Relaxed point defects in GaTi3O12Tl9 (P1)

Each is one defect in a periodic cell, named by the atoms that it adds and removes. Nearby atoms may have rearranged, and its site needn't be the most stable one. Unless it was free, the lattice is the bulk crystal's, which may come from another functional.

One interstitial Ga atom (Ga5O48Ti12Tl36, charge +3), loosely relaxed in r2SCAN:
101
Lattice="0.0466 7.6633 -9.9475 -0.0464 7.6647 9.9486 12.814 0.0003 0.0069" pbc="T T T"
Ga 1.139 7.66 -9.642
O 11.911 7.654 -9.422
Ga 10.124 7.647 -8.422
O 2.123 7.643 -8.07
Tl 4.583 7.671 -7.443
O 8.889 7.688 -7.015
Tl 1.405 5.799 -6.587
Tl 1.487 9.518 -6.545
O 3.949 9.512 -6.084
O 3.922 5.774 -5.91
O 7.107 9.506 -5.666
O 7.176 5.752 -5.581
Ti 7.695 7.622 -5.465
Tl 10.502 9.137 -5.41
Ga 5.258 9.527 -4.772
Ti 5.246 5.759 -4.717
O 5.814 11.421 -4.652
O 5.795 3.896 -4.619
O 5.873 7.623 -4.615
O 9.091 11.173 -4.282
O 8.996 3.893 -4.106
O 8.85 7.745 -4.131
Tl 11.544 3.805 -3.572
Tl 11.737 11.568 -3.381
O 4.502 5.767 -3.039
Tl 12.027 7.589 -2.977
O 4.558 9.528 -3.026
Tl 2.172 9.574 -3.014
Tl 2.09 5.705 -2.933
Tl 8.582 13.31 -2.471
Tl 8.549 1.941 -2.402
Tl 8.538 5.766 -2.441
Tl 8.548 9.605 -2.337
O 11.031 1.808 -1.884
Tl 5.6 3.843 -1.898
O 10.903 5.6 -1.934
Tl 5.639 7.686 -1.945
O 10.916 9.69 -1.938
Tl 5.566 11.366 -1.885
O 11.06 13.552 -1.898
O 2.312 7.676 -1.226
O 2.32 3.84 -1.108
O 2.294 11.429 -1.121
O 12.015 7.656 -0.354
Ti 11.529 1.939 -0.185
Ti 11.494 5.735 -0.219
Ti 11.498 9.585 -0.207
Ti 11.54 13.392 -0.196
Tl 3.675 1.829 -0.063
O 0.636 1.889 0.032
O 11.843 11.538 0.02
O 0.646 13.43 0.018
Tl 3.702 13.447 -0.002
O 11.83 3.791 0.095
Tl 3.679 5.868 0.08
Tl 3.616 9.416 0.074
Ti 1.094 3.808 0.23
O 0.609 5.694 0.237
Ga 1.074 7.656 0.181
Ti 1.091 11.499 0.229
O 0.595 9.619 0.297
O 10.002 13.577 0.942
O 10.008 1.729 0.958
O 10.204 5.902 1.018
O 10.221 9.477 1.041
Tl 7.67 5.856 1.335
Tl 7.706 9.459 1.379
Tl 7.452 2.076 1.486
Tl 7.445 13.171 1.513
O 2.133 7.647 1.726
O 2.034 3.749 1.758
O 2.046 11.596 1.752
Tl 4.56 3.767 2.535
Tl 4.702 7.671 2.645
Tl 4.574 11.428 2.57
Tl 10.736 4.107 2.654
Tl 10.745 7.712 2.731
Tl 10.71 11.473 2.714
O 8.271 3.943 2.857
O 8.284 11.305 2.931
O 8.302 7.65 3.05
Tl 1.42 5.816 3.272
Tl 1.481 9.5 3.319
O 3.971 9.567 3.928
O 3.934 5.679 4.044
Ti 7.644 3.778 4.558
Ti 7.632 11.451 4.629
Ti 7.646 7.628 4.736
O 7.214 5.684 4.84
O 7.117 9.553 4.846
Ti 5.206 5.662 5.306
O 5.701 7.574 5.325
Ga 5.21 9.575 5.303
O 8.951 7.644 5.999
Tl 11.501 7.706 6.315
O 4.439 5.666 6.959
Tl 2.053 9.515 6.979
O 4.519 9.564 7.032
Tl 1.963 5.833 7.067
Tl 5.628 7.65 7.971
O 2.311 7.668 8.834

One interstitial Ga atom (Ga5O48Ti12Tl36, charge +1), loosely relaxed in r2SCAN:
101
Lattice="0.0466 7.6633 -9.9475 -0.0464 7.6647 9.9486 12.814 0.0003 0.0069" pbc="T T T"
Ga 1.126 7.643 -9.705
O 2.227 7.557 -8.165
Tl 4.71 7.783 -7.313
Tl 10.858 7.558 -7.225
O 8.469 7.642 -6.876
Tl 1.513 5.658 -6.679
Tl 1.053 9.153 -6.705
O 4.135 9.966 -6.071
O 3.986 5.753 -6.008
O 7.194 9.599 -5.255
O 7.159 5.762 -5.22
Ti 7.687 7.665 -5.23
Ti 5.198 5.764 -4.689
O 5.704 7.687 -4.684
O 5.718 3.878 -4.617
Ga 5.33 9.666 -4.643
O 5.963 11.535 -4.37
O 9.101 11.487 -3.989
O 8.918 3.844 -3.911
O 8.909 7.659 -3.912
Tl 11.461 3.83 -3.404
Tl 11.459 7.601 -3.42
Tl 11.606 11.484 -3.389
O 4.371 5.78 -3.053
Tl 2.077 9.536 -3.06
O 4.506 9.586 -2.974
Tl 1.925 5.779 -2.837
Tl 8.426 1.932 -2.282
Tl 8.435 5.745 -2.266
Tl 8.461 9.607 -2.326
Tl 8.465 13.386 -2.325
Tl 5.46 3.819 -1.907
Tl 5.495 7.691 -1.909
O 10.822 9.517 -1.943
O 10.825 13.46 -1.95
O 10.797 1.957 -1.83
O 10.809 5.708 -1.827
Tl 5.496 11.468 -1.801
O 2.241 11.483 -1.266
O 2.351 7.569 -1.113
O 2.261 3.805 -0.918
Ti 11.524 9.565 -0.261
O 11.949 11.491 -0.286
Ti 11.521 13.417 -0.267
Ti 11.537 1.923 -0.159
Ti 11.545 5.731 -0.154
O 12.034 7.637 -0.197
O 12.039 3.824 -0.114
Tl 3.597 1.8 0.108
Tl 3.582 9.479 0.12
Ti 1.107 11.49 0.137
Tl 3.626 13.497 0.148
Tl 3.625 5.856 0.169
Ga 1.082 7.675 0.262
O 0.645 9.609 0.271
O 0.644 13.376 0.253
Ti 1.131 3.821 0.48
O 0.638 1.926 0.582
O 0.65 5.72 0.561
O 10.272 9.576 1.034
O 10.276 13.41 1.032
O 10.314 1.89 1.15
O 10.326 5.762 1.159
Tl 7.892 1.854 1.49
Tl 7.89 5.817 1.495
Tl 7.798 9.596 1.492
Tl 7.789 13.402 1.497
O 2.2 11.503 1.63
O 2.193 7.743 1.793
O 2.191 3.826 2.041
Tl 5.245 3.79 2.211
Tl 4.785 11.463 2.522
Tl 4.717 7.663 2.614
Tl 10.828 7.764 2.73
Tl 10.831 11.491 2.691
Tl 10.844 3.827 2.776
O 8.443 3.818 3.03
O 8.425 7.736 3.079
O 8.395 11.482 3.082
Tl 1.058 6.121 3.249
Tl 1.571 9.647 3.327
O 4.023 9.583 3.815
O 4.051 5.342 3.97
Ga 2.71 3.76 4.115
Ti 7.762 3.835 4.73
O 7.204 5.743 4.681
Ti 7.648 7.684 4.724
Ti 7.632 11.505 4.738
O 7.085 9.586 4.786
Ti 5.269 5.672 5.298
O 5.664 7.593 5.256
Ga 5.182 9.59 5.258
O 8.871 7.687 6.041
Tl 11.419 7.734 6.536
O 4.388 5.741 6.892
Tl 1.921 5.788 6.961
Tl 1.984 9.566 7.019
O 4.416 9.56 6.956
Tl 5.465 7.679 8.026
O 2.292 7.779 8.81
O 11.984 7.685 9.73

One interstitial Ga atom (Ga5O48Ti12Tl36, charge +2, atomic moments summing to 0.6 μB), loosely relaxed in r2SCAN:
101
Lattice="0.0466 7.6633 -9.9475 -0.0464 7.6647 9.9486 12.814 0.0003 0.0069" pbc="T T T"
Ga 1.118 7.645 -9.695
O 2.188 7.558 -8.136
Tl 4.722 7.74 -7.316
Tl 10.869 7.549 -7.234
O 8.493 7.637 -6.874
Tl 1.033 9.136 -6.721
Tl 1.507 5.641 -6.648
O 4.16 9.97 -6.099
O 3.979 5.747 -5.995
O 7.187 9.598 -5.27
O 7.158 5.762 -5.221
Ti 7.69 7.663 -5.235
Ti 5.201 5.763 -4.681
O 5.698 7.69 -4.705
O 5.72 3.876 -4.607
Ga 5.337 9.659 -4.639
O 5.951 11.532 -4.37
O 9.108 11.487 -4.022
O 8.917 3.839 -3.909
O 8.9 7.664 -3.91
Tl 11.457 3.832 -3.397
Tl 11.445 7.604 -3.416
Tl 11.599 11.488 -3.388
O 4.379 5.786 -3.042
Tl 2.078 9.504 -2.978
O 4.495 9.582 -2.983
Tl 1.932 5.77 -2.843
Tl 8.412 1.93 -2.286
Tl 8.417 5.746 -2.275
Tl 8.455 9.615 -2.327
Tl 8.458 13.371 -2.323
Tl 5.468 3.818 -1.907
Tl 5.499 7.697 -1.896
O 10.813 9.524 -1.943
O 10.818 13.458 -1.946
O 10.78 1.946 -1.829
O 10.787 5.721 -1.825
Tl 5.482 11.461 -1.782
O 2.279 11.484 -1.226
O 2.346 7.576 -1.115
O 2.241 3.805 -0.896
Ti 11.519 9.572 -0.263
O 11.948 11.494 -0.28
Ti 11.519 13.416 -0.267
Ti 11.525 1.92 -0.166
O 12.048 3.827 -0.161
Ti 11.535 5.74 -0.162
O 12.034 7.637 -0.204
Tl 3.596 1.804 0.121
Ti 1.105 11.492 0.149
Tl 3.624 5.863 0.175
Tl 3.583 9.49 0.16
O 0.649 13.38 0.231
Tl 3.626 13.484 0.18
Ga 1.075 7.682 0.259
O 0.647 9.611 0.253
Ti 1.099 3.824 0.476
O 0.622 1.936 0.618
O 0.638 5.718 0.589
O 10.275 9.574 1.037
O 10.282 13.415 1.04
O 10.305 1.895 1.145
O 10.323 5.76 1.156
Tl 7.922 1.79 1.467
Tl 7.92 5.881 1.458
Tl 7.805 9.606 1.49
Tl 7.799 13.384 1.496
O 2.176 11.507 1.654
O 2.164 7.748 1.804
O 2.182 3.831 2.066
Tl 5.468 3.783 2.103
Tl 4.787 11.466 2.543
Tl 4.729 7.683 2.623
Tl 10.831 7.776 2.722
Tl 10.831 11.49 2.702
Tl 10.799 3.829 2.788
O 8.382 3.826 2.999
O 8.44 7.732 3.084
O 8.395 11.475 3.085
Tl 1.045 6.161 3.224
Tl 1.569 9.667 3.349
O 4.021 9.589 3.822
Ga 2.886 3.752 3.853
O 4.01 5.308 3.968
Ti 7.75 3.834 4.722
O 7.182 5.739 4.682
Ti 7.645 7.68 4.722
Ti 7.632 11.502 4.74
O 7.08 9.577 4.789
O 5.645 7.581 5.228
Ti 5.257 5.667 5.302
Ga 5.181 9.587 5.266
O 8.857 7.675 6.046
Tl 11.401 7.729 6.536
O 4.399 5.747 6.897
Tl 1.991 9.579 7.019
O 4.424 9.553 6.967
Tl 1.929 5.832 7.058
Tl 5.479 7.679 8.048
O 2.288 7.786 8.824
O 11.983 7.691 9.731

One interstitial Ti atom (Ga4O48Ti13Tl36, charge +4), loosely relaxed in r2SCAN:
101
Lattice="0.0466 7.6633 -9.9475 -0.0464 7.6647 9.9486 12.814 0.0003 0.0069" pbc="T T T"
O 2.299 7.634 -8.699
Tl 4.898 7.685 -7.296
Tl 10.973 7.683 -7.345
Tl 1.455 5.989 -6.768
O 8.497 7.615 -6.75
Tl 1.616 9.479 -6.721
O 4.058 9.563 -6.116
O 3.956 5.704 -5.963
O 7.095 5.661 -5.153
O 7.111 9.549 -5.158
Ti 7.656 7.616 -5.139
Ga 5.214 9.57 -4.664
Ti 5.172 5.693 -4.624
O 5.676 7.586 -4.642
O 5.714 11.552 -4.556
O 5.628 3.698 -4.523
O 8.905 11.483 -3.88
O 8.898 3.872 -3.786
O 8.785 7.62 -3.752
Tl 11.33 4.046 -3.584
Tl 11.347 7.69 -3.467
Tl 11.373 11.377 -3.541
Tl 2.067 9.385 -3.083
Tl 1.432 2.473 -3.049
O 4.41 5.749 -2.976
Tl 1.614 12.946 -2.975
Tl 1.948 5.961 -2.875
O 4.495 9.567 -2.948
Tl 8.467 13.417 -2.374
Tl 8.546 1.859 -2.338
Tl 8.398 9.62 -2.166
O 10.903 1.986 -2.065
Tl 8.427 5.727 -2.099
Tl 5.466 11.555 -1.961
O 10.796 13.406 -2.033
O 10.785 5.797 -1.86
Tl 5.618 7.685 -1.936
O 10.771 9.59 -1.878
Tl 5.494 3.949 -1.664
O 2.296 11.216 -1.265
O 2.422 4.055 -1.211
O 2.342 7.756 -1.079
Ti 11.56 1.954 -0.375
O 0.807 13.414 -0.418
Ti 11.53 13.447 -0.385
O 0.79 1.974 -0.29
O 11.994 3.855 -0.169
Ti 11.522 5.777 -0.196
Ti 11.475 9.616 -0.197
O 11.978 11.543 -0.209
O 11.979 7.71 -0.119
Tl 3.72 9.525 -0.09
Tl 3.592 1.888 0.145
Ti 1.156 3.889 0.097
Ti 1.111 11.506 0.085
Tl 3.628 5.971 0.214
Tl 3.607 13.479 0.205
O 0.683 5.757 0.255
Ga 1.041 7.72 0.277
O 0.609 9.665 0.455
O 10.329 1.896 0.949
O 10.331 13.472 0.969
O 10.3 5.755 1.122
O 10.219 9.651 1.073
Tl 7.762 9.626 1.536
Tl 7.941 1.885 1.607
O 2.114 3.7 1.632
Tl 7.823 5.705 1.572
O 2.096 11.799 1.603
Tl 7.905 13.348 1.658
O 1.966 7.65 1.918
Tl 4.825 3.723 2.447
Tl 10.956 3.79 2.649
Tl 10.89 11.569 2.647
Tl 10.852 7.692 2.677
Tl 4.504 11.409 2.69
Tl 4.295 7.992 2.837
O 8.432 7.727 3.018
O 8.503 3.682 3.124
Tl 1.084 9.617 3.079
Tl 1.385 5.669 3.241
O 8.469 11.461 3.21
O 4.123 5.736 3.729
O 7.174 5.692 4.581
Ti 7.666 3.762 4.731
Ti 7.74 7.614 4.673
Ti 7.659 11.468 4.819
O 7.239 9.544 4.945
Ti 5.254 5.734 5.101
O 5.767 7.607 5.165
O 3.469 8.932 5.441
Ga 5.44 9.48 5.619
O 9.024 7.55 5.929
Tl 11.472 7.645 6.384
O 4.181 6.075 6.676
Ti 3.745 7.875 6.916
O 5.122 8.975 7.489
O 2.374 7.847 8.147
Tl 6.421 7.687 9.273
Ga 1.087 7.698 9.704
O 11.998 7.688 9.652

One interstitial Ti atom (Ga4O48Ti13Tl36, charge +3, atomic moments summing to 0.5 μB), loosely relaxed in r2SCAN:
101
Lattice="0.0466 7.6633 -9.9475 -0.0464 7.6647 9.9486 12.814 0.0003 0.0069" pbc="T T T"
O 2.313 7.634 -8.679
Tl 4.888 7.671 -7.295
Tl 10.961 7.69 -7.318
Tl 1.479 5.969 -6.805
O 8.485 7.627 -6.79
Tl 1.628 9.481 -6.752
O 4.07 9.569 -6.139
O 3.942 5.699 -5.957
O 7.099 5.676 -5.209
Ti 7.652 7.621 -5.172
O 7.109 9.555 -5.183
O 5.68 7.588 -4.66
Ga 5.218 9.571 -4.679
O 5.649 3.716 -4.576
Ti 5.175 5.683 -4.639
O 5.712 11.556 -4.557
O 8.914 3.917 -3.852
O 8.911 11.469 -3.897
O 8.793 7.624 -3.793
Tl 11.335 4.014 -3.561
Tl 11.366 11.392 -3.527
Tl 11.35 7.682 -3.449
Tl 1.464 2.439 -3.081
Tl 2.058 9.395 -3.08
O 4.426 5.737 -2.987
O 4.491 9.56 -2.97
Tl 1.621 12.958 -2.972
Tl 1.959 5.934 -2.886
Tl 8.489 1.91 -2.308
Tl 8.438 13.406 -2.34
Tl 8.386 9.613 -2.193
Tl 8.403 5.727 -2.143
O 10.879 1.971 -2.029
O 10.779 13.398 -1.996
O 10.765 5.777 -1.861
Tl 5.589 7.679 -1.936
O 10.761 9.599 -1.876
Tl 5.44 11.531 -1.948
Tl 5.485 3.95 -1.615
O 2.309 11.224 -1.258
O 2.423 4.021 -1.231
O 2.323 7.75 -1.135
O 0.8 13.408 -0.383
Ti 11.531 13.438 -0.356
Ti 11.555 1.945 -0.35
O 0.78 1.964 -0.252
O 11.989 3.844 -0.164
Ti 11.513 5.76 -0.201
Ti 11.473 9.613 -0.197
O 11.976 11.537 -0.187
O 11.956 7.698 -0.134
Tl 3.702 9.503 -0.067
Tl 3.655 1.855 0.136
Ti 1.165 3.876 0.082
Ti 1.121 11.506 0.095
Tl 3.728 13.544 0.134
O 0.677 5.751 0.193
Ga 1.029 7.704 0.227
Tl 3.629 5.998 0.253
O 0.606 9.644 0.407
O 10.328 1.897 0.983
O 10.343 13.46 1.011
O 10.307 5.743 1.136
O 10.231 9.64 1.089
Tl 7.771 9.597 1.535
Tl 7.92 1.895 1.576
O 2.103 3.747 1.635
Tl 7.831 5.717 1.579
Tl 7.91 13.353 1.614
O 2.043 11.7 1.655
O 1.979 7.628 1.858
Tl 4.844 3.739 2.441
Tl 4.572 11.496 2.57
Tl 10.951 3.782 2.668
Tl 10.862 7.678 2.686
Tl 10.883 11.558 2.674
O 8.449 7.72 3.041
Tl 4.226 8.075 2.958
Tl 1.064 9.627 3.04
O 8.51 3.712 3.118
Tl 1.386 5.677 3.23
O 8.464 11.448 3.162
O 4.128 5.774 3.742
O 7.171 5.697 4.581
Ti 7.667 3.77 4.719
Ti 7.741 7.623 4.698
Ti 7.659 11.48 4.778
O 7.243 9.55 4.92
Ti 5.258 5.744 5.117
O 5.792 7.603 5.236
O 3.497 8.914 5.518
Ga 5.451 9.503 5.639
O 8.994 7.553 5.979
Tl 11.44 7.652 6.429
O 4.176 6.061 6.698
Ti 3.793 7.863 7.017
O 5.165 9.066 7.502
O 2.347 7.839 8.161
Tl 6.384 7.656 9.251
Ga 1.092 7.693 9.731
O 11.997 7.679 9.678

One interstitial Tl atom (Ga4O48Ti12Tl37, charge +3), relaxed in r2SCAN:
101
Lattice="0.0466 7.6633 -9.9475 -0.0464 7.6647 9.9486 12.814 0.0003 0.0069" pbc="T T T"
Ga 1.104 7.679 -9.833
O 2.21 7.601 -8.295
Tl 4.799 7.819 -7.378
Tl 11.023 7.651 -7.169
Tl 1.339 9.443 -7.052
Tl 1.563 5.707 -6.71
O 8.643 7.649 -6.739
O 4.066 5.802 -6.107
O 4.109 9.819 -6.097
O 7.215 9.596 -5.261
O 7.215 5.768 -5.159
Ti 7.751 7.674 -5.155
Tl 2.667 11.378 -4.963
O 5.717 3.87 -4.732
Ti 5.239 5.769 -4.742
O 5.741 7.681 -4.668
Ga 5.351 9.615 -4.705
O 5.867 11.525 -4.489
O 8.889 3.837 -3.774
O 8.862 7.713 -3.754
O 8.944 11.494 -3.774
Tl 11.342 7.658 -3.361
Tl 11.377 3.831 -3.279
Tl 11.409 11.492 -3.347
Tl 1.91 5.719 -3.055
O 4.369 5.753 -3.129
O 4.349 9.641 -3.117
Tl 1.877 9.336 -2.746
Tl 8.313 1.922 -2.184
Tl 8.322 5.761 -2.174
Tl 8.357 9.616 -2.133
Tl 8.341 13.363 -2.133
Tl 5.401 3.806 -1.982
Tl 5.391 7.747 -2.003
Tl 5.229 11.47 -1.884
O 10.663 1.877 -1.811
O 10.682 5.796 -1.804
O 10.726 9.593 -1.803
O 10.702 13.385 -1.804
O 2.231 3.806 -1.286
O 2.351 11.467 -1.3
O 2.334 7.527 -1.238
O 11.971 3.83 -0.292
Ti 11.475 1.922 -0.18
Ti 11.486 5.742 -0.173
Ti 11.523 9.586 -0.174
Ti 11.518 13.402 -0.185
Tl 3.627 1.839 -0.066
O 11.993 7.655 -0.138
O 11.985 11.494 -0.114
Tl 3.677 5.832 -0.011
O 0.73 13.401 -0.004
Ti 1.112 3.829 0.125
O 0.733 9.592 0.062
Ti 1.16 11.498 0.073
Ga 1.065 7.649 0.155
Tl 3.618 9.483 0.249
Tl 3.663 13.52 0.245
O 0.646 5.707 0.336
O 0.633 1.951 0.354
O 10.337 1.954 1.2
O 10.349 5.709 1.213
O 10.363 9.568 1.206
O 10.38 13.416 1.212
O 2.246 3.825 1.596
Tl 7.922 9.564 1.647
O 2.211 11.527 1.575
Tl 7.927 13.426 1.637
Tl 7.91 1.915 1.7
Tl 7.922 5.745 1.71
O 2.186 7.7 1.679
Tl 4.881 3.791 2.26
Tl 4.823 7.606 2.548
Tl 4.914 11.47 2.515
Tl 10.995 3.824 2.8
Tl 10.992 7.682 2.782
Tl 10.947 11.488 2.836
Tl 1.342 5.851 2.937
O 8.651 3.817 3.209
O 8.606 7.712 3.225
O 8.506 11.482 3.195
Tl 1.607 9.616 3.281
O 4.089 9.544 3.711
O 4.055 5.52 3.889
O 7.206 5.737 4.68
Ti 7.756 3.835 4.8
Ti 7.7 7.665 4.799
O 7.137 9.571 4.827
Ti 7.679 11.5 4.803
Ti 5.262 5.704 5.228
Ga 5.215 9.578 5.189
O 5.686 7.6 5.253
O 8.801 7.62 6.21
Tl 11.284 7.671 6.592
O 4.28 5.71 6.783
Tl 1.964 9.572 6.808
O 4.384 9.577 6.859
Tl 1.786 5.946 7.193
Tl 5.371 7.653 7.924
O 2.264 7.831 8.669
O 11.933 7.674 9.794

One interstitial Tl atom (Ga4O48Ti12Tl37, charge +1), loosely relaxed in r2SCAN:
101
Lattice="0.0466 7.6633 -9.9475 -0.0464 7.6647 9.9486 12.814 0.0003 0.0069" pbc="T T T"
Ga 1.132 7.681 -9.742
O 2.23 7.557 -8.212
Tl 4.778 7.715 -7.388
Tl 10.937 7.642 -7.218
O 8.518 7.671 -6.854
Tl 1.398 9.376 -6.843
Tl 1.514 5.724 -6.671
O 4.103 9.665 -6.126
O 4.001 5.756 -5.988
O 7.181 5.751 -5.257
Ti 7.725 7.65 -5.219
O 7.191 9.575 -5.203
Tl 2.776 11.404 -4.764
Ti 5.225 5.747 -4.678
Ga 5.313 9.562 -4.703
O 5.752 3.872 -4.615
O 5.76 7.64 -4.596
O 5.78 11.532 -4.611
O 8.908 3.849 -3.855
O 8.934 7.646 -3.895
O 8.983 11.494 -3.938
Tl 11.432 3.834 -3.38
Tl 11.43 7.611 -3.426
Tl 11.482 11.49 -3.413
O 4.332 9.626 -3.104
O 4.389 5.745 -3.046
Tl 1.949 5.698 -2.909
Tl 1.809 9.244 -2.729
Tl 8.41 1.91 -2.253
Tl 8.413 9.598 -2.304
Tl 8.419 13.384 -2.29
Tl 8.405 5.777 -2.238
Tl 5.412 7.746 -1.952
O 10.773 1.913 -1.86
Tl 5.526 3.821 -1.899
O 10.792 9.549 -1.913
Tl 5.343 11.462 -1.877
O 10.791 13.43 -1.912
O 10.771 5.752 -1.85
O 2.299 11.475 -1.264
O 2.278 3.804 -1.12
O 2.375 7.529 -1.139
Ti 11.511 1.922 -0.188
O 11.986 3.827 -0.202
Ti 11.515 5.735 -0.182
O 12.019 7.646 -0.176
Ti 11.529 9.568 -0.248
O 11.964 11.491 -0.207
Ti 11.528 13.417 -0.25
Tl 3.659 1.859 0.035
Tl 3.694 5.805 0.092
O 0.702 9.589 0.124
Ti 1.126 11.493 0.118
O 0.701 13.396 0.099
Ga 1.084 7.636 0.23
Tl 3.588 9.495 0.209
Tl 3.639 13.489 0.195
Ti 1.122 3.823 0.276
O 0.638 1.941 0.431
O 0.646 5.709 0.406
O 10.295 1.913 1.126
O 10.311 5.742 1.144
O 10.323 9.569 1.086
O 10.333 13.42 1.095
Tl 7.842 1.891 1.524
Tl 7.844 5.776 1.538
Tl 7.86 9.6 1.531
Tl 7.853 13.4 1.541
O 2.149 11.505 1.643
O 2.2 7.737 1.746
O 2.188 3.833 1.774
Tl 4.901 3.787 2.387
Tl 4.791 7.712 2.558
Tl 4.801 11.467 2.56
Tl 10.899 7.695 2.731
Tl 10.906 11.489 2.719
Tl 10.858 3.823 2.763
O 8.443 3.81 3.069
Tl 1.359 5.917 3.125
O 8.479 7.713 3.1
O 8.479 11.479 3.117
Tl 1.579 9.587 3.338
O 4.043 9.581 3.843
O 4.061 5.707 3.894
Ti 7.689 3.837 4.72
O 7.194 5.761 4.706
Ti 7.69 7.688 4.736
Ti 7.672 11.503 4.747
O 7.121 9.592 4.753
Ti 5.245 5.77 5.252
Ga 5.221 9.598 5.275
O 5.727 7.644 5.352
O 8.891 7.679 6.067
Tl 11.391 7.714 6.527
O 4.283 5.726 6.815
Tl 2.022 9.608 6.95
O 4.444 9.588 6.971
Tl 1.746 6.035 7.22
Tl 5.431 7.651 8.009
O 2.322 7.819 8.787
O 11.971 7.678 9.756

One interstitial Tl atom (Ga4O48Ti12Tl37, charge +2, atomic moments summing to 0.8 μB), relaxed in r2SCAN:
101
Lattice="0.0466 7.6633 -9.9475 -0.0464 7.6647 9.9486 12.814 0.0003 0.0069" pbc="T T T"
Ga 1.113 7.673 -9.764
O 2.22 7.568 -8.239
Tl 4.759 7.772 -7.363
Tl 10.94 7.643 -7.206
Tl 1.35 9.407 -6.891
O 8.529 7.663 -6.844
Tl 1.515 5.718 -6.682
O 4.106 9.757 -6.086
O 4.027 5.781 -6.028
O 7.186 5.757 -5.234
Ti 7.743 7.652 -5.212
O 7.224 9.577 -5.206
Ti 5.231 5.758 -4.693
Ga 5.358 9.582 -4.694
Tl 2.823 11.364 -4.737
O 5.738 3.873 -4.641
O 5.759 7.66 -4.614
O 5.839 11.527 -4.556
O 8.945 7.643 -3.88
O 9.019 11.49 -3.916
O 8.908 3.852 -3.847
Tl 11.417 3.834 -3.354
Tl 11.417 7.624 -3.394
Tl 11.49 11.493 -3.392
O 4.387 5.758 -3.065
O 4.341 9.657 -3.112
Tl 1.939 5.664 -2.982
Tl 1.835 9.302 -2.687
Tl 8.395 1.914 -2.253
Tl 8.404 9.597 -2.288
Tl 8.41 13.381 -2.275
Tl 8.382 5.776 -2.244
Tl 5.408 7.764 -1.97
O 10.75 1.899 -1.853
Tl 5.5 3.815 -1.921
O 10.768 9.562 -1.886
O 10.769 13.415 -1.884
O 10.735 5.768 -1.838
Tl 5.341 11.458 -1.842
O 2.318 11.483 -1.262
O 2.33 7.528 -1.199
O 2.295 3.818 -1.139
Ti 11.501 1.924 -0.188
O 11.989 3.828 -0.237
Ti 11.498 5.733 -0.179
O 12 7.646 -0.167
Ti 11.512 9.57 -0.231
O 11.96 11.49 -0.174
Ti 11.514 13.412 -0.23
Tl 3.634 1.838 -0.02
Tl 3.678 5.834 0.028
O 0.709 9.586 0.073
Ti 1.121 11.493 0.109
O 0.704 13.395 0.071
Ti 1.123 3.83 0.245
Ga 1.064 7.638 0.21
Tl 3.641 13.488 0.244
Tl 3.59 9.501 0.261
O 0.643 1.942 0.404
O 0.642 5.712 0.388
O 10.302 1.931 1.139
O 10.318 9.567 1.114
O 10.328 13.421 1.121
O 10.315 5.725 1.161
Tl 7.851 1.896 1.545
Tl 7.866 9.592 1.544
Tl 7.861 13.405 1.548
Tl 7.855 5.774 1.555
O 2.14 11.496 1.631
O 2.189 3.836 1.744
O 2.193 7.743 1.713
Tl 4.813 3.803 2.327
Tl 4.791 7.65 2.585
Tl 4.839 11.468 2.562
Tl 10.903 11.488 2.745
Tl 10.877 3.824 2.786
Tl 10.901 7.692 2.752
O 8.466 3.82 3.083
Tl 1.35 5.9 3.098
O 8.482 7.711 3.116
O 8.469 11.481 3.125
Tl 1.574 9.591 3.335
O 4.055 9.564 3.805
O 4.058 5.6 3.926
Ti 7.727 3.836 4.74
O 7.218 5.757 4.731
Ti 7.699 7.689 4.75
O 7.125 9.589 4.774
Ti 7.672 11.503 4.755
Ti 5.274 5.741 5.265
O 5.714 7.627 5.317
Ga 5.221 9.589 5.252
O 8.898 7.687 6.086
Tl 11.384 7.694 6.557
O 4.315 5.71 6.83
Tl 2.018 9.631 6.891
O 4.438 9.58 6.946
Tl 1.814 5.97 7.228
Tl 5.445 7.653 8.001
O 2.282 7.794 8.729
O 11.955 7.676 9.767
